Relaxed surfaces of Mg3CdTe4 (P-43m)

Miller indices refer to the conventional cell with roughly a = 6.5 Å. A slab's termination, or an adsorbate's site, needn't be the most stable one. Unless it was free, the lattice is the bulk crystal's, which may come from another functional.

A (110) slab (3 Cd, 9 Mg and 12 Te atoms), relaxed in r2SCAN+rVV10 with the first 8 atoms held:
24
Lattice="6.458 0 0 0 9.133 0 0 0 25.8235" pbc="T T F"
Te 1.634 0 11.811
Mg 3.229 2.283 11.784
Te 1.634 4.567 11.757
Mg 3.229 6.85 11.784
Mg 0 0 14.067
Te 4.824 2.256 14.067
Cd 0 4.567 14.067
Te 4.824 6.877 14.067
Te 1.511 0 6.984
Te 1.478 4.567 7.062
Mg 2.79 2.283 7.733
Mg 2.79 6.85 7.733
Cd 0.092 0 9.403
Mg 0.041 4.567 9.422
Te 4.865 2.297 9.53
Te 4.865 6.836 9.53
Te 1.681 0 16.283
Te 1.677 4.567 16.346
Mg 3.287 2.284 16.434
Mg 3.287 6.849 16.434
Cd 5.998 0 18.056
Mg 6.032 4.567 18.097
Te 4.696 2.306 18.812
Te 4.696 6.827 18.812

A (100) slab (2 Cd, 6 Mg and 8 Te atoms), relaxed in r2SCAN+rVV10:
16
Lattice="6.458 0 0 0 6.458 0 0 0 27.296" pbc="T T F"
Te 4.927 1.794 8.784
Te 1.531 4.664 8.784
Mg 3.229 0 9.791
Cd 0 0 10.262
Mg 3.229 3.229 10.404
Te 1.735 1.504 12.078
Te 4.723 4.954 12.078
Mg 0 3.229 13.407
Mg 3.229 0 13.889
Te 4.954 1.735 15.218
Te 1.504 4.723 15.218
Mg 3.229 3.229 16.892
Cd 0 0 17.034
Mg 0 3.229 17.505
Te 1.794 1.531 18.512
Te 4.664 4.927 18.512

A (210) slab (4 Cd, 12 Mg and 16 Te atoms), relaxed in r2SCAN+rVV10 with the first 14 atoms held:
32
Lattice="6.458 0 0 0 14.4406 0 0 0 27.3765" pbc="T T F"
Cd 0 2.888 11.522
Mg 3.229 10.108 11.522
Te 1.634 12.283 12.218
Te 4.824 5.08 12.253
Mg 3.229 0 12.966
Mg 0 7.22 12.966
Te 1.634 2.157 13.714
Te 4.824 9.361 13.68
Mg 3.229 4.332 14.41
Cd 0 11.552 14.41
Te 1.634 6.507 15.106
Te 4.824 13.744 15.141
Mg 0 1.444 15.854
Mg 3.229 8.664 15.854
Te 1.36 13.905 7.88
Mg 2.522 1.563 9.128
Te 1.273 3.91 9.217
Te 4.873 10.717 9.381
Mg 3.201 12.762 9.428
Mg 6.387 12.893 10.025
Mg 2.725 5.773 10.599
Te 4.688 0.689 10.703
Te 1.444 8.114 10.784
Te 4.656 3.424 16.626
Te 1.611 10.862 16.624
Cd 5.931 5.838 16.734
Mg 3.158 13.11 17.311
Te 1.802 1.002 17.995
Te 4.56 7.791 18.14
Mg 5.879 10.118 18.119
Cd 6.406 13.769 18.82
Te 4.532 12.057 19.551

A (331) slab (7 Cd, 21 Mg and 28 Te atoms), relaxed in r2SCAN+rVV10 with the first 24 atoms held:
56
Lattice="9.133 0 0 4.5665 19.9049 0 0 0 23.6619" pbc="T T F"
Te 2.311 2.6 10.171
Te 6.822 2.6 10.171
Te 4.567 12.584 10.206
Te 9.133 12.597 10.153
Mg 4.567 4.191 10.546
Cd 9.133 4.191 10.546
Mg 6.85 14.143 10.546
Mg 11.416 14.143 10.546
Te 9.133 18.882 11.635
Te 2.311 8.886 11.652
Te 6.822 8.886 11.652
Te 4.567 18.87 11.688
Mg 2.283 0.524 12.027
Mg 6.85 0.524 12.027
Mg 4.567 10.476 12.027
Cd 9.133 10.476 12.027
Te 4.567 5.263 13.116
Te 6.822 15.172 13.134
Te 11.444 15.172 13.134
Te 9.133 5.251 13.169
Mg 2.283 6.81 13.509
Mg 6.85 6.81 13.509
Mg 4.567 16.762 13.509
Cd 9.133 16.762 13.509
Te 2.253 9.728 7.049
Te 6.88 9.728 7.049
Te 4.567 19.74 7.013
Te 9.133 19.704 7.095
Mg 2.274 0.865 7.996
Mg 6.859 0.865 7.996
Cd 4.567 10.768 8.04
Mg 9.133 10.839 8.012
Te 9.133 6.148 8.615
Te 6.885 16.07 8.654
Te 11.381 16.07 8.654
Te 4.567 6.201 8.754
Cd 4.567 17.585 8.849
Mg 2.264 7.663 8.926
Mg 6.869 7.663 8.926
Mg 9.133 17.611 8.927
Cd 4.567 2.909 14.424
Mg 9.133 2.88 14.372
Mg 6.848 12.845 14.42
Mg 11.418 12.845 14.42
Te 2.265 1.442 14.804
Te 6.868 1.442 14.804
Te 4.567 11.42 14.784
Te 9.133 11.469 14.884
Cd 4.567 8.812 15.819
Mg 9.133 8.877 15.784
Mg 6.859 18.762 15.799
Mg 11.407 18.762 15.799
Te 2.244 7.446 16.241
Te 6.889 7.446 16.241
Te 4.567 17.418 16.236
Te 9.133 17.411 16.3

A (110) slab (6 Cd, 18 Mg and 24 Te atoms), relaxed in r2SCAN+rVV10:
48
Lattice="9.133 0 0 0 12.916 0 0 0 28.1341" pbc="T T F"
Te 0 11.353 6.949
Te 4.567 11.354 7.071
Mg 2.26 10.231 7.836
Mg 6.873 10.231 7.836
Cd 0 0.187 9.219
Mg 4.567 0.145 9.3
Te 2.317 1.74 9.251
Te 6.816 1.74 9.251
Te 2.296 7.975 9.508
Te 6.837 7.975 9.508
Mg 4.567 6.605 10.159
Cd 0 6.62 10.265
Te 0 11.229 11.585
Te 4.567 11.224 11.585
Mg 2.288 2.932 11.664
Mg 6.845 2.932 11.664
Te 4.567 4.586 11.921
Mg 2.276 9.663 11.855
Mg 6.857 9.663 11.855
Te 0 4.566 12.036
Mg 0 12.756 13.887
Cd 4.567 12.755 13.935
Te 2.256 1.488 14.079
Te 6.877 1.488 14.079
Te 2.256 7.946 14.055
Te 6.877 7.946 14.055
Mg 0 6.298 14.247
Cd 4.567 6.297 14.199
Te 0 11.024 16.098
Te 4.567 11.044 16.214
Mg 2.276 3.205 16.279
Mg 6.857 3.205 16.279
Te 0 4.771 16.549
Te 4.567 4.766 16.549
Mg 2.288 9.39 16.47
Mg 6.845 9.39 16.47
Cd 0 0.162 17.869
Mg 4.567 0.147 17.975
Te 2.296 1.517 18.626
Te 6.837 1.517 18.626
Mg 4.567 6.603 18.834
Cd 0 6.645 18.916
Te 2.317 8.199 18.883
Te 6.816 8.199 18.883
Mg 2.26 3.773 20.298
Mg 6.873 3.773 20.298
Te 4.567 4.896 21.063
Te 0 4.895 21.185
